Relaxed structures from a DFT study of Cu substituting for Ni at the Σ5 (310)[001] symmetric tilt grain boundary in CsCl-type NiAl

They can include metastable forms and reference structures, such as a clean host or a free molecule. Learned potentials proposed many of the starting structures, and made any amorphous part.

A bicrystal and its third vector (Al84CuNi83), relaxed in r2SCAN:
168
Lattice="8.5913 0 0 0 9.056 0.0068 0 0.0195 26.1556" pbc="T T T"
Ni 0.002 1.013 0
Ni 2.866 1.013 0
Ni 5.73 1.013 -0.001
Ni 0.002 7.194 1.184
Ni 2.866 7.192 1.182
Ni 5.73 7.192 1.182
Al 1.434 2.71 1.273
Al 4.298 2.71 1.272
Al 7.161 2.71 1.273
Al 1.434 9.054 1.855
Al 4.298 9.054 1.855
Al 7.161 9.054 1.855
Ni 0.002 4.569 2.007
Ni 2.865 4.568 2.008
Ni 5.73 4.568 2.008
Al 1.434 6.335 2.913
Al 4.298 6.335 2.914
Al 7.161 6.335 2.913
Ni 0.002 1.762 2.964
Ni 2.867 1.763 2.964
Ni 5.728 1.763 2.964
Ni 0.002 8.169 3.735
Ni 2.867 8.169 3.733
Ni 5.728 8.169 3.733
Al 4.298 3.615 3.85
Al 1.433 3.615 3.851
Al 7.162 3.615 3.851
Al 1.436 0.886 4.733
Al 4.298 0.885 4.736
Al 7.16 0.886 4.733
Ni 0.002 5.433 4.727
Ni 2.865 5.434 4.727
Ni 5.731 5.434 4.727
Al 1.435 7.259 5.585
Al 4.298 7.262 5.586
Al 7.16 7.259 5.585
Ni 0.002 2.687 5.681
Ni 2.866 2.689 5.678
Ni 5.73 2.689 5.678
Al 1.432 4.519 6.536
Al 4.298 4.523 6.529
Al 7.163 4.519 6.536
Ni 0.002 9.042 6.525
Ni 2.862 9.048 6.539
Ni 5.734 9.048 6.539
Ni 0.002 6.355 7.39
Ni 2.865 6.352 7.39
Ni 5.73 6.352 7.39
Al 1.431 1.777 7.485
Al 4.298 1.777 7.482
Al 7.164 1.777 7.485
Ni 0.002 3.607 8.349
Ni 2.876 3.612 8.336
Ni 5.719 3.612 8.336
Al 1.431 8.16 8.336
Al 4.298 8.159 8.33
Al 7.165 8.16 8.336
Al 1.435 5.427 9.219
Al 4.298 5.42 9.221
Al 7.161 5.427 9.219
Ni 2.87 0.876 9.343
Ni 5.726 0.876 9.343
Ni 0.002 0.878 9.37
Al 1.454 2.722 10.135
Al 7.142 2.722 10.135
Ni 0.002 7.277 10.112
Ni 2.877 7.262 10.094
Ni 5.719 7.262 10.094
Al 4.298 2.705 10.168
Ni 0.002 4.475 11.057
Ni 2.867 4.471 11.077
Ni 5.729 4.471 11.077
Al 1.463 9.011 11.194
Al 4.298 9.048 11.22
Al 7.133 9.011 11.194
Al 1.438 6.333 11.804
Al 4.298 6.339 11.805
Al 7.158 6.333 11.804
Cu 0.002 1.839 11.94
Ni 2.848 1.849 11.902
Ni 5.748 1.849 11.902
Al 1.447 3.711 13.103
Al 4.298 3.673 13.083
Al 7.149 3.711 13.103
Ni 0.002 8.051 13.058
Ni 2.866 8.062 13.075
Ni 5.729 8.062 13.075
Ni 0.002 1.919 14.288
Ni 2.862 1.903 14.266
Ni 5.733 1.903 14.266
Al 1.437 6.378 14.355
Al 4.298 6.38 14.355
Al 7.158 6.378 14.355
Al 1.432 0.034 14.912
Al 4.298 0.038 14.914
Al 7.163 0.034 14.912
Ni 0.002 4.524 15.099
Ni 2.874 4.524 15.1
Ni 5.722 4.524 15.1
Al 1.439 2.758 16.008
Al 4.298 2.751 16.001
Al 7.156 2.758 16.008
Ni 0.002 7.323 16.042
Ni 2.866 7.331 16.043
Ni 5.73 7.331 16.043
Ni 0.002 0.917 16.809
Ni 2.865 0.916 16.812
Ni 5.73 0.916 16.812
Al 1.435 5.476 16.937
Al 4.298 5.479 16.939
Al 7.16 5.476 16.937
Ni 0.002 3.658 17.814
Ni 2.868 3.657 17.815
Ni 5.727 3.657 17.815
Al 1.432 8.203 17.817
Al 4.298 8.203 17.818
Al 7.163 8.203 17.817
Al 1.434 1.825 18.669
Al 4.298 1.825 18.669
Al 7.162 1.825 18.669
Ni 0.002 6.399 18.767
Ni 2.865 6.401 18.766
Ni 5.73 6.401 18.766
Ni 0.002 0.037 19.618
Ni 2.865 0.038 19.617
Ni 5.73 0.038 19.617
Al 1.434 4.568 19.622
Al 4.298 4.569 19.624
Al 7.161 4.568 19.622
Ni 0.002 2.735 20.474
Ni 2.866 2.734 20.474
Ni 5.729 2.734 20.474
Al 1.434 7.308 20.57
Al 4.298 7.308 20.57
Al 7.162 7.308 20.57
Al 1.434 0.929 21.418
Al 4.298 0.929 21.418
Al 7.162 0.929 21.418
Ni 0.002 5.48 21.432
Ni 2.865 5.481 21.432
Ni 5.73 5.481 21.432
Al 1.434 3.66 22.304
Al 4.298 3.661 22.305
Al 7.161 3.66 22.304
Ni 0.002 8.214 22.424
Ni 2.866 8.213 22.423
Ni 5.73 8.213 22.423
Ni 0.002 1.807 23.188
Ni 2.866 1.807 23.188
Ni 5.73 1.807 23.188
Al 1.434 6.381 23.246
Al 4.298 6.381 23.245
Al 7.162 6.381 23.246
Ni 0.002 4.612 24.149
Ni 2.865 4.612 24.149
Ni 5.73 4.612 24.149
Al 1.434 0.041 24.305
Al 4.298 0.041 24.305
Al 7.161 0.041 24.305
Al 1.434 2.752 24.881
Al 4.298 2.751 24.88
Al 7.161 2.752 24.881
Ni 0.002 7.238 24.98
Ni 2.866 7.238 24.979
Ni 5.729 7.238 24.979
Al 1.434 5.414 26.156
Al 4.298 5.414 26.156
Al 7.162 5.414 26.156
